Relaxed crystal structures

Ag2ZnMnO4 (P2/m), relaxed in r2SCAN:
{"group": "P2/m", "cell": {"a": 5.278, "b": 2.95, "c": 6.43, "beta": 106.82}, "sites": [["Ag", "1a", 0, 0, 0], ["Ag", "1e", 0.5, 0.5, 0], ["Zn", "1f", 0, 0.5, 0.5], ["Mn", "1g", 0.5, 0, 0.5], ["O", "2m", 0.1373, 0, 0.3388], ["O", "2n", 0.4181, 0.5, 0.6632]]}

YMnPO (P4/nmm), relaxed in r2SCAN:
{"group": "P4/nmm", "origin": 2, "cell": {"a": 3.904, "c": 8.489}, "sites": [["Y", "2c", 0.25, 0.25, 0.1286], ["Mn", "2b", 0.75, 0.25, 0.5], ["P", "2c", 0.25, 0.25, 0.6667], ["O", "2a", 0.75, 0.25, 0]]}

Sr2MnO3F (I4mm), relaxed in r2SCAN:
{"group": "I4mm", "cell": {"a": 3.773, "c": 13.302}, "sites": [["Sr", "2a", 0, 0, 0.345], ["Sr", "2a", 0, 0, 0.6242], ["Mn", "2a", 0, 0, -0.0024], ["O", "4b", 0, 0.5, 0.9793], ["O", "2a", 0, 0, 0.1557], ["F", "2a", 0, 0, 0.8071]]}

MnOF2 (Cc), relaxed in r2SCAN:
{"group": "Ia", "cell": {"a": 7.063, "b": 4.746, "c": 4.997, "beta": 94.67}, "sites": [["Mn", "4a", 0.006, 0.0247, 0.006], ["O", "4a", 0.0617, 0.1812, 0.3177], ["F", "4a", 0.9367, 0.8143, 0.6857], ["F", "4a", 0.7503, 0.1331, -0.0016]]}

YMnPO (R-3m), relaxed in r2SCAN:
{"group": "R-3m", "cell": {"a": 3.881, "c": 30.497}, "sites": [["Y", "6c", 0, 0, 0.3796], ["Mn", "6c", 0, 0, 0.1943], ["P", "6c", 0, 0, 0.1124], ["O", "6c", 0, 0, 0.3056]]}

LuMnPO (P4/nmm), relaxed in r2SCAN:
{"group": "P4/nmm", "origin": 2, "cell": {"a": 3.845, "c": 8.363}, "sites": [["Lu", "2c", 0.25, 0.25, 0.1269], ["Mn", "2b", 0.75, 0.25, 0.5], ["P", "2c", 0.25, 0.25, 0.6714], ["O", "2a", 0.75, 0.25, 0]]}
